Relaxed structures from a DFT study of Y on Mo's site at the 1/2⟨111⟩ edge dislocation in Mo (Im-3m)

They can include metastable forms and reference structures, such as a clean host or a free molecule. Learned potentials proposed many of the starting structures, and made any amorphous part.

The defect in the dipole's cell (Mo608Y), relaxed in PBEsol with the first 428 atoms held:
609
Lattice="39.4671 0 0 0.48 30.9928 -2.5555 0 0 7.6665" pbc="T T T"
Mo 0.737 15.525 -1.279
Mo 19.166 15.548 -1.276
Mo 3.352 15.666 -1.283
Mo 16.553 15.688 -1.271
Mo 5.978 15.79 -1.285
Mo 13.926 15.808 -1.269
Mo 8.623 15.868 -1.281
Mo 11.278 15.875 -1.274
Mo 3.249 20.169 -1.292
Mo 16.651 20.191 -1.264
Mo 5.921 20.255 -1.288
Mo 8.605 20.305 -1.281
Mo 11.294 20.31 -1.274
Mo 13.979 20.27 -1.267
Mo 19.516 24.539 -1.283
Mo 39.84 24.508 -1.276
Mo 3.116 24.606 -1.279
Mo 16.776 24.633 -1.279
Mo 5.853 24.684 -1.278
Mo 8.585 24.732 -1.278
Mo 11.314 24.739 -1.277
Mo 14.043 24.704 -1.277
Mo 22.545 28.731 -1.287
Mo 36.798 28.696 -1.271
Mo 39.632 28.833 -1.274
Mo 19.711 28.874 -1.284
Mo 2.982 28.958 -1.275
Mo 16.897 29.002 -1.282
Mo 5.782 29.067 -1.276
Mo 8.563 29.141 -1.276
Mo 14.105 29.103 -1.283
Mo 11.332 29.156 -1.281
Mo 7.921 9.15 -0.061
Mo 0.536 0.027 -0.001
Mo 17.433 0.123 -0.001
Mo 3.369 0.162 -0.002
Mo 6.193 0.287 -0.003
Mo 14.602 0.259 -0.001
Mo 8.998 0.365 -0.001
Mo 11.792 0.355 -0.001
Mo 26 4.092 0.002
Mo 28.751 4.053 -0.001
Mo 31.499 4.063 -0.003
Mo 34.255 4.121 -0.004
Mo 23.237 4.174 0.003
Mo 37.024 4.211 -0.005
Mo 0.342 4.321 -0.009
Mo 20.457 4.281 0.006
Mo 3.151 4.448 -0.015
Mo 17.654 4.41 0.012
Mo 6.005 4.602 -0.018
Mo 14.806 4.567 0.015
Mo 11.882 4.737 0
Mo 8.942 4.756 -0.001
Mo 26.061 8.509 -0.007
Mo 28.769 8.474 -0.003
Mo 31.477 8.481 0.001
Mo 34.185 8.527 0.005
Mo 23.36 8.578 -0.009
Mo 36.887 8.604 0.007
Mo 20.668 8.673 -0.008
Mo 39.581 8.703 0.005
Mo 2.783 8.817 0
Mo 17.996 8.785 -0.003
Mo 15.368 8.926 0.015
Mo 5.402 8.957 -0.021
Mo 10.372 9.237 0.008
Mo 20.845 13.179 -0.012
Mo 39.395 13.207 0.009
Mo 2.541 13.349 0.006
Mo 18.233 13.32 -0.008
Mo 5.145 13.5 0.004
Mo 15.631 13.474 -0.004
Mo 7.76 13.626 0.002
Mo 13.021 13.609 -0.001
Mo 10.391 13.67 0
Mo 2.426 17.883 -0.013
Mo 18.353 17.864 0.012
Mo 5.066 17.995 -0.012
Mo 15.719 17.981 0.014
Mo 7.724 18.072 -0.007
Mo 10.396 18.096 0.002
Mo 13.065 18.064 0.01
Mo 2.286 22.367 -0.008
Mo 15.813 22.448 0.007
Mo 18.508 22.36 0.006
Mo 4.986 22.452 -0.007
Mo 7.693 22.509 -0.004
Mo 10.401 22.529 0.001
Mo 13.109 22.507 0.004
Mo 21.483 26.634 -0.013
Mo 38.8 26.642 0.008
Mo 2.124 26.756 0.004
Mo 18.688 26.756 -0.007
Mo 4.898 26.854 0.002
Mo 7.657 26.924 0.001
Mo 10.407 26.95 0
Mo 13.156 26.926 -0.003
Mo 15.914 26.857 -0.004
Mo 30.145 30.628 -0.002
Mo 27.348 30.669 -0.003
Mo 32.944 30.681 0
Mo 24.531 30.783 -0.001
Mo 35.763 30.797 -0.001
Mo 21.696 30.924 -0.001
Mo 38.594 30.931 -0.001
Mo 12.836 9.119 0.058
Mo 4.847 6.682 1.25
Mo 7.726 6.818 1.226
Mo 30.587 1.847 1.276
Mo 25.041 1.926 1.281
Mo 27.819 1.855 1.279
Mo 33.362 1.905 1.274
Mo 22.242 2.038 1.281
Mo 36.157 2.006 1.274
Mo 38.969 2.127 1.272
Mo 19.421 2.17 1.283
Mo 2.33 2.26 1.269
Mo 16.58 2.319 1.285
Mo 5.179 2.408 1.269
Mo 8.033 2.543 1.271
Mo 13.721 2.477 1.281
Mo 10.875 2.571 1.279
Mo 25.12 6.316 1.276
Mo 27.85 6.268 1.276
Mo 30.578 6.262 1.276
Mo 33.309 6.298 1.277
Mo 22.385 6.396 1.278
Mo 36.044 6.367 1.277
Mo 19.643 6.496 1.283
Mo 38.785 6.46 1.275
Mo 2.066 6.567 1.267
Mo 16.886 6.612 1.296
Mo 14.068 6.742 1.31
Mo 11.056 6.852 1.3
Mo 22.534 10.842 1.262
Mo 38.594 10.906 1.29
Mo 1.764 11.03 1.288
Mo 19.887 10.957 1.265
Mo 17.268 11.093 1.27
Mo 4.369 11.178 1.281
Mo 14.681 11.264 1.281
Mo 6.945 11.353 1.271
Mo 12.107 11.42 1.286
Mo 9.524 11.462 1.274
Mo 1.608 15.573 1.275
Mo 17.425 15.642 1.284
Mo 4.225 15.71 1.271
Mo 6.857 15.822 1.271
Mo 14.804 15.772 1.287
Mo 9.509 15.879 1.276
Mo 12.163 15.86 1.284
Mo 1.477 20.097 1.264
Mo 4.138 20.201 1.263
Mo 14.872 20.248 1.29
Mo 17.538 20.157 1.291
Mo 6.814 20.276 1.27
Mo 9.502 20.311 1.276
Mo 12.19 20.302 1.284
Mo 1.288 24.542 1.279
Mo 4.029 24.635 1.277
Mo 17.689 24.604 1.276
Mo 6.765 24.704 1.276
Mo 9.495 24.739 1.278
Mo 12.223 24.732 1.278
Mo 14.953 24.684 1.278
Mo 23.495 28.68 1.269
Mo 37.745 28.743 1.284
Mo 20.653 28.828 1.27
Mo 1.106 28.876 1.282
Mo 3.917 28.997 1.28
Mo 17.833 28.961 1.272
Mo 6.712 29.097 1.28
Mo 12.255 29.145 1.275
Mo 15.033 29.074 1.272
Mo 9.486 29.154 1.278
Mo 37.95 4.246 2.55
Mo 1.275 4.361 2.545
Mo 4.096 4.495 2.539
Mo 6.971 4.659 2.537
Mo 26.964 8.493 2.55
Mo 21.564 8.639 2.547
Mo 24.26 8.552 2.547
Mo 6.254 9.014 2.521
Mo 8.748 9.203 2.507
Mo 19.102 13.271 2.546
Mo 3.303 17.923 2.542
Mo 5.95 18.025 2.544
Mo 3.185 22.398 2.547
Mo 5.887 22.475 2.549
Mo 19.617 26.718 2.547
Mo 1.48 0.072 2.554
Mo 18.378 0.075 2.554
Mo 4.312 0.206 2.554
Mo 15.544 0.216 2.554
Mo 7.13 0.321 2.553
Mo 12.727 0.331 2.556
Mo 9.93 0.373 2.554
Mo 24.16 4.143 2.558
Mo 26.917 4.074 2.557
Mo 29.666 4.051 2.554
Mo 32.417 4.078 2.552
Mo 35.176 4.148 2.552
Mo 21.386 4.243 2.561
Mo 18.592 4.365 2.566
Mo 15.761 4.51 2.57
Mo 12.871 4.684 2.567
Mo 9.923 4.78 2.555
Mo 29.671 8.472 2.554
Mo 32.38 8.492 2.558
Mo 35.087 8.55 2.561
Mo 37.787 8.635 2.562
Mo 1.008 8.739 2.56
Mo 18.882 8.746 2.551
Mo 3.665 8.86 2.552
Mo 16.235 8.876 2.562
Mo 13.665 9.045 2.599
Mo 11.18 9.222 2.593
Mo 0.801 13.253 2.564
Mo 3.409 13.399 2.561
Mo 16.498 13.422 2.551
Mo 6.015 13.547 2.559
Mo 13.892 13.569 2.553
Mo 8.635 13.652 2.557
Mo 11.269 13.661 2.556
Mo 16.6 17.945 2.569
Mo 13.952 18.041 2.567
Mo 8.614 18.086 2.55
Mo 11.287 18.092 2.56
Mo 16.712 22.421 2.562
Mo 8.596 22.52 2.553
Mo 11.304 22.526 2.557
Mo 14.012 22.491 2.56
Mo 39.732 26.682 2.562
Mo 3.05 26.791 2.558
Mo 16.837 26.826 2.55
Mo 5.819 26.882 2.557
Mo 8.574 26.938 2.556
Mo 11.323 26.948 2.554
Mo 14.074 26.907 2.552
Mo 28.282 30.645 2.554
Mo 31.076 30.636 2.555
Mo 25.472 30.74 2.554
Mo 33.881 30.716 2.556
Mo 36.706 30.841 2.555
Mo 22.642 30.876 2.555
Mo 39.539 30.976 2.555
Mo 28.742 1.844 3.833
Mo 25.969 1.896 3.836
Mo 31.511 1.86 3.83
Mo 34.292 1.935 3.829
Mo 23.177 1.997 3.836
Mo 37.092 2.045 3.829
Mo 20.364 2.124 3.837
Mo 0.443 2.17 3.827
Mo 3.277 2.308 3.824
Mo 17.53 2.267 3.84
Mo 14.674 2.425 3.839
Mo 6.132 2.458 3.825
Mo 8.98 2.568 3.826
Mo 11.822 2.555 3.837
Mo 26.031 6.296 3.831
Mo 28.759 6.262 3.831
Mo 31.488 6.269 3.831
Mo 34.22 6.318 3.832
Mo 23.297 6.366 3.832
Mo 36.957 6.397 3.832
Mo 0.233 6.494 3.828
Mo 20.558 6.461 3.835
Mo 2.987 6.605 3.816
Mo 17.809 6.572 3.845
Mo 5.788 6.724 3.801
Mo 8.73 6.847 3.791
Mo 36.823 10.834 3.845
Mo 20.767 10.916 3.819
Mo 39.476 10.945 3.845
Mo 18.138 11.045 3.824
Mo 2.636 11.076 3.842
Mo 5.231 11.236 3.833
Mo 15.54 11.203 3.832
Mo 7.805 11.399 3.826
Mo 12.967 11.376 3.841
Mo 10.387 11.468 3.835
Mo 2.48 15.62 3.828
Mo 18.296 15.595 3.837
Mo 15.679 15.732 3.841
Mo 5.101 15.752 3.825
Mo 7.739 15.848 3.828
Mo 13.045 15.837 3.841
Mo 10.394 15.881 3.835
Mo 2.362 20.134 3.819
Mo 18.423 20.121 3.846
Mo 5.028 20.23 3.821
Mo 15.762 20.221 3.846
Mo 7.709 20.293 3.827
Mo 10.398 20.313 3.834
Mo 13.085 20.288 3.841
Mo 2.202 24.575 3.833
Mo 18.602 24.572 3.83
Mo 4.942 24.661 3.832
Mo 7.675 24.72 3.832
Mo 10.405 24.741 3.833
Mo 13.133 24.72 3.833
Mo 15.864 24.66 3.832
Mo 35.848 28.646 3.84
Mo 21.598 28.781 3.825
Mo 38.689 28.789 3.839
Mo 2.045 28.918 3.836
Mo 18.771 28.919 3.827
Mo 4.851 29.034 3.835
Mo 15.964 29.04 3.828
Mo 7.638 29.122 3.835
Mo 13.179 29.128 3.829
Mo 10.409 29.159 3.832
Mo 15.018 6.695 3.86
Mo 12.106 6.833 3.881
Mo 19.324 0.027 5.11
Mo 2.425 0.117 5.11
Mo 5.254 0.248 5.109
Mo 16.488 0.17 5.109
Mo 8.065 0.348 5.109
Mo 13.663 0.298 5.111
Mo 10.86 0.369 5.109
Mo 25.081 4.116 5.113
Mo 27.834 4.061 5.111
Mo 30.582 4.054 5.108
Mo 33.335 4.097 5.107
Mo 22.313 4.207 5.115
Mo 36.099 4.179 5.106
Mo 19.526 4.322 5.119
Mo 38.878 4.283 5.103
Mo 2.211 4.403 5.099
Mo 5.047 4.546 5.093
Mo 16.71 4.458 5.126
Mo 13.843 4.626 5.127
Mo 7.948 4.712 5.099
Mo 10.895 4.772 5.108
Mo 25.16 8.528 5.103
Mo 27.866 8.482 5.106
Mo 30.574 8.474 5.11
Mo 33.283 8.508 5.114
Mo 22.462 8.607 5.102
Mo 35.988 8.576 5.117
Mo 19.774 8.708 5.104
Mo 38.685 8.668 5.117
Mo 1.898 8.776 5.114
Mo 17.114 8.829 5.112
Mo 4.54 8.907 5.101
Mo 14.512 8.981 5.139
Mo 7.095 9.082 5.061
Mo 9.574 9.234 5.087
Mo 19.972 13.224 5.099
Mo 38.521 13.163 5.121
Mo 1.672 13.3 5.119
Mo 4.277 13.45 5.115
Mo 17.365 13.37 5.104
Mo 14.762 13.523 5.107
Mo 6.886 13.59 5.114
Mo 12.146 13.64 5.111
Mo 9.513 13.667 5.112
Mo 1.55 17.84 5.099
Mo 17.478 17.906 5.124
Mo 4.184 17.96 5.098
Mo 14.837 18.013 5.123
Mo 6.836 18.051 5.101
Mo 9.504 18.094 5.109
Mo 12.177 18.081 5.118
Mo 1.388 22.334 5.103
Mo 4.085 22.426 5.103
Mo 17.611 22.392 5.118
Mo 6.79 22.494 5.105
Mo 9.499 22.527 5.11
Mo 12.207 22.519 5.113
Mo 14.913 22.471 5.117
Mo 1.196 26.72 5.116
Mo 20.548 26.677 5.101
Mo 3.974 26.824 5.113
Mo 17.761 26.792 5.105
Mo 6.739 26.905 5.112
Mo 9.491 26.947 5.111
Mo 12.239 26.94 5.108
Mo 14.993 26.884 5.107
Mo 29.214 30.631 5.111
Mo 26.411 30.701 5.109
Mo 32.009 30.654 5.112
Mo 23.587 30.829 5.11
Mo 34.821 30.755 5.111
Mo 37.65 30.886 5.111
Mo 20.75 30.972 5.11
Mo 12.011 9.179 5.168
Mo 6.746 6.771 6.35
Mo 29.665 1.842 6.388
Mo 26.895 1.872 6.391
Mo 32.435 1.88 6.385
Mo 24.11 1.959 6.391
Mo 35.223 1.969 6.385
Mo 21.304 2.08 6.392
Mo 38.03 2.085 6.383
Mo 1.385 2.214 6.382
Mo 18.477 2.218 6.394
Mo 4.227 2.357 6.38
Mo 15.628 2.372 6.396
Mo 7.084 2.505 6.384
Mo 12.77 2.521 6.391
Mo 9.927 2.575 6.386
Mo 24.209 6.34 6.387
Mo 26.94 6.28 6.386
Mo 29.668 6.26 6.387
Mo 32.398 6.281 6.387
Mo 35.132 6.341 6.387
Mo 21.472 6.427 6.389
Mo 37.871 6.428 6.387
Mo 1.149 6.53 6.381
Mo 18.727 6.533 6.397
Mo 3.913 6.644 6.367
Mo 15.956 6.653 6.412
Mo 13.098 6.794 6.433
Mo 9.837 6.851 6.375
Mo 21.649 10.878 6.373
Mo 37.71 10.868 6.401
Mo 0.888 10.987 6.401
Mo 19.011 11 6.377
Mo 3.505 11.125 6.396
Mo 16.403 11.146 6.383
Mo 6.089 11.297 6.385
Mo 13.826 11.325 6.396
Mo 8.665 11.438 6.381
Mo 11.248 11.452 6.396
Y 29.683 19.55 -1.282
Mo 27.033 19.631 -1.285
Mo 32.335 19.612 -1.276
Mo 24.526 19.792 -1.274
Mo 34.843 19.765 -1.284
Mo 37.448 19.927 -1.29
Mo 21.92 19.952 -1.268
Mo 0.595 20.057 -1.292
Mo 19.306 20.082 -1.265
Mo 27.963 24.193 -1.341
Mo 25.055 24.307 -1.307
Mo 22.263 24.427 -1.293
Mo 37.09 24.398 -1.263
Mo 31.097 28.44 -1.273
Mo 28.25 28.45 -1.283
Mo 33.947 28.549 -1.272
Mo 25.399 28.576 -1.285
Mo 31.363 24.184 -1.218
Mo 34.29 24.282 -1.248
Mo 28.785 12.902 -0.007
Mo 31.461 12.907 0.003
Mo 26.119 12.955 -0.012
Mo 34.127 12.97 0.008
Mo 23.47 13.051 -0.015
Mo 36.77 13.078 0.011
Mo 28.788 17.279 0.028
Mo 31.454 17.323 0.004
Mo 26.173 17.425 0.006
Mo 34.068 17.444 -0.004
Mo 23.57 17.574 0.004
Mo 36.666 17.605 -0.011
Mo 20.967 17.725 0.01
Mo 39.274 17.748 -0.011
Mo 28.897 21.873 -0.001
Mo 26.401 21.951 -0.046
Mo 33.83 21.999 0.035
Mo 23.832 22.122 -0.009
Mo 36.412 22.14 -0.001
Mo 21.187 22.254 0.004
Mo 39.068 22.264 -0.006
Mo 30.155 26.236 -0.001
Mo 27.203 26.323 -0.014
Mo 33.114 26.353 0.019
Mo 24.311 26.49 -0.017
Mo 35.982 26.509 0.015
Mo 31.335 21.832 0.058
Mo 26.004 24.259 1.235
Mo 25.198 10.747 1.263
Mo 27.882 10.696 1.27
Mo 30.571 10.684 1.276
Mo 33.259 10.723 1.286
Mo 35.936 10.799 1.29
Mo 27.91 15.138 1.264
Mo 30.572 15.103 1.284
Mo 25.263 15.222 1.265
Mo 33.22 15.168 1.289
Mo 35.851 15.289 1.283
Mo 22.643 15.354 1.271
Mo 38.464 15.43 1.279
Mo 20.034 15.498 1.277
Mo 30.571 19.538 1.322
Mo 27.953 19.579 1.306
Mo 25.379 19.733 1.287
Mo 33.137 19.652 1.275
Mo 35.707 19.824 1.269
Mo 22.797 19.904 1.281
Mo 20.18 20.041 1.291
Mo 38.311 19.972 1.266
Mo 29.018 24.177 1.267
Mo 32.362 24.195 1.336
Mo 35.233 24.325 1.306
Mo 23.185 24.388 1.257
Mo 38.009 24.435 1.286
Mo 20.429 24.504 1.271
Mo 29.198 28.435 1.274
Mo 26.351 28.526 1.272
Mo 32.046 28.465 1.282
Mo 34.899 28.597 1.285
Mo 27.002 12.923 2.544
Mo 24.349 13.014 2.54
Mo 21.716 13.133 2.542
Mo 32.328 17.361 2.545
Mo 34.933 17.501 2.546
Mo 37.535 17.653 2.546
Mo 0.677 17.795 2.544
Mo 29.693 21.78 2.546
Mo 27.22 21.894 2.494
Mo 24.694 22.073 2.537
Mo 0.493 22.3 2.548
Mo 31.143 26.264 2.55
Mo 25.264 26.435 2.536
Mo 22.419 26.589 2.54
Mo 29.677 12.902 2.552
Mo 32.353 12.918 2.56
Mo 35.01 13.003 2.566
Mo 37.648 13.119 2.566
Mo 29.681 17.313 2.553
Mo 27.035 17.374 2.561
Mo 24.433 17.521 2.56
Mo 21.834 17.677 2.562
Mo 19.225 17.819 2.566
Mo 32.157 21.869 2.614
Mo 34.676 22.047 2.574
Mo 22.071 22.213 2.556
Mo 37.293 22.186 2.553
Mo 19.403 22.326 2.561
Mo 28.19 26.278 2.559
Mo 34.078 26.405 2.575
Mo 36.927 26.556 2.569
Mo 26.092 10.727 3.82
Mo 28.779 10.685 3.829
Mo 31.468 10.694 3.835
Mo 34.155 10.742 3.843
Mo 23.419 10.806 3.817
Mo 28.785 15.106 3.82
Mo 31.448 15.133 3.841
Mo 26.14 15.18 3.817
Mo 34.098 15.209 3.841
Mo 23.514 15.305 3.824
Mo 36.723 15.335 3.836
Mo 20.904 15.45 3.831
Mo 39.336 15.477 3.833
Mo 28.797 19.546 3.781
Mo 31.415 19.566 3.799
Mo 26.232 19.673 3.832
Mo 33.991 19.707 3.82
Mo 23.662 19.851 3.839
Mo 36.571 19.878 3.827
Mo 21.057 19.998 3.843
Mo 39.188 20.016 3.817
Mo 26.971 24.215 3.778
Mo 30.277 24.177 3.837
Mo 24.114 24.35 3.805
Mo 21.344 24.465 3.824
Mo 38.926 24.473 3.838
Mo 30.15 28.433 3.835
Mo 27.302 28.482 3.828
Mo 32.995 28.502 3.837
Mo 24.445 28.628 3.824
Mo 33.334 24.235 3.878
Mo 36.165 24.36 3.854
Mo 28.043 21.848 5.042
Mo 27.893 12.911 5.102
Mo 30.568 12.9 5.111
Mo 33.236 12.948 5.117
Mo 25.23 12.979 5.098
Mo 35.891 13.039 5.121
Mo 22.592 13.091 5.096
Mo 27.908 17.331 5.101
Mo 30.574 17.275 5.077
Mo 33.191 17.408 5.1
Mo 25.297 17.463 5.11
Mo 22.702 17.628 5.119
Mo 35.797 17.551 5.103
Mo 38.403 17.701 5.099
Mo 20.095 17.772 5.12
Mo 30.483 21.868 5.097
Mo 25.543 22.026 5.077
Mo 35.534 22.095 5.119
Mo 22.953 22.167 5.11
Mo 38.177 22.227 5.105
Mo 20.295 22.292 5.116
Mo 29.181 26.242 5.112
Mo 32.134 26.303 5.123
Mo 26.226 26.378 5.092
Mo 23.363 26.541 5.094
Mo 35.033 26.459 5.127
Mo 37.865 26.6 5.122
Mo 32.976 21.922 5.158
Mo 26.986 10.707 6.379
Mo 29.675 10.684 6.386
Mo 32.365 10.705 6.393
Mo 24.309 10.778 6.373
Mo 35.044 10.772 6.4
Mo 27.017 15.146 6.374
Mo 29.679 15.101 6.385
Mo 32.342 15.138 6.398
Mo 34.975 15.247 6.395
Mo 24.388 15.262 6.378
Mo 21.773 15.402 6.384
Mo 37.594 15.382 6.391
